Relaxed crystal structures

MnCrS2 (C2/m), relaxed in r2SCAN:
{"group": "C2/m", "cell": {"a": 6.601, "b": 3.465, "c": 6.033, "beta": 97.21}, "sites": [["Cr", "2a", 0, 0, 0], ["Mn", "2c", 0, 0, 0.5], ["S", "4i", 0.6532, 0, 0.2517]]}

MnCrN2 (I-42d), relaxed in r2SCAN:
{"group": "I-42d", "cell": {"a": 4.473, "c": 8.821}, "sites": [["Mn", "4a", 0, 0, 0], ["Cr", "4b", 0, 0, 0.5], ["N", "8d", 0.2779, 0.25, 0.125]]}

CoCrN2 (Pna21), relaxed in r2SCAN:
{"group": "Pna2_1", "cell": {"a": 5.36, "b": 6.213, "c": 5.102}, "sites": [["Co", "4a", 0.0908, 0.6235, 0.997], ["Cr", "4a", 0.081, 0.1244, -0.0084], ["N", "4a", 0.0691, 0.1166, 0.3542], ["N", "4a", 0.0904, 0.6347, 0.3814]]}

CoCrN2 (P-4m2), relaxed in r2SCAN:
{"group": "P-4m2", "cell": {"a": 3.068, "c": 4.386}, "sites": [["Co", "1a", 0, 0, 0], ["Cr", "1c", 0.5, 0.5, 0.5], ["N", "2g", 0, 0.5, 0.2667]]}

CoCrN2 (I-42d), relaxed in r2SCANh:
{"group": "I-42d", "cell": {"a": 4.416, "c": 8.706}, "sites": [["Co", "4a", 0, 0, 0], ["Cr", "4b", 0, 0, 0.5], ["N", "8d", 0.2752, 0.25, 0.125]]}

MnCrS2 (Pnnm), relaxed in r2SCAN:
{"group": "Pnnm", "cell": {"a": 5.997, "b": 6.446, "c": 3.486}, "sites": [["Mn", "2a", 0, 0, 0], ["Cr", "2d", 0, 0.5, 0.5], ["S", "4g", 0.2321, 0.3405, 0]]}

MnCrS2 (C2/m), relaxed in r2SCAN:
{"group": "C2/m", "cell": {"a": 12.598, "b": 7.066, "c": 5.986, "beta": 92.21}, "sites": [["Mn", "2a", 0, 0, 0], ["Mn", "2d", 0, 0.5, 0.5], ["Mn", "4e", 0.25, 0.25, 0], ["Cr", "2b", 0, 0.5, 0], ["Cr", "2c", 0, 0, 0.5], ["Cr", "4f", 0.25, 0.25, 0.5], ["S", "4i", 0.1694, 0, 0.2652], ["S", "4i", 0.3324, 0, 0.7421], ["S", "8j", 0.0818, 0.2487, 0.7533]]}

MnCrO2 (C2/c), relaxed in r2SCAN:
{"group": "C2/c", "cell": {"a": 9.914, "b": 3.275, "c": 5.359, "beta": 103.75}, "sites": [["Cr", "4c", 0.25, 0.25, 0], ["Mn", "4e", 0, 0.2169, 0.25], ["O", "8f", 0.3712, 0.1663, 0.357]]}

MnCrS2 (C2/m), relaxed in r2SCAN:
{"group": "C2/m", "cell": {"a": 6.46, "b": 3.556, "c": 6.434, "beta": 112.53}, "sites": [["Mn", "2a", 0, 0, 0], ["Cr", "2d", 0, 0.5, 0.5], ["S", "4i", 0.2257, 0, 0.7517]]}

MnCrS2 (P2), relaxed in r2SCAN:
{"group": "P2", "cell": {"a": 6.176, "b": 7.105, "c": 5.995, "beta": 90.2}, "sites": [["Cr", "1a", 0, 0, 0], ["Cr", "1a", 0, 0.5026, 0], ["Cr", "1b", 0, -0.0007, 0.5], ["Mn", "1b", 0, 0.4995, 0.5], ["Mn", "1c", 0.5, 0.2551, 0], ["Cr", "1c", 0.5, 0.7511, 0], ["Mn", "1d", 0.5, 0.2477, 0.5], ["Mn", "1d", 0.5, 0.7558, 0.5], ["S", "2e", 0.6701, 0.9981, 0.2489], ["S", "2e", 0.6674, 0.5026, 0.2494], ["S", "2e", 0.1612, 0.2491, 0.2438], ["S", "2e", 0.1651, 0.7542, 0.2399]]}
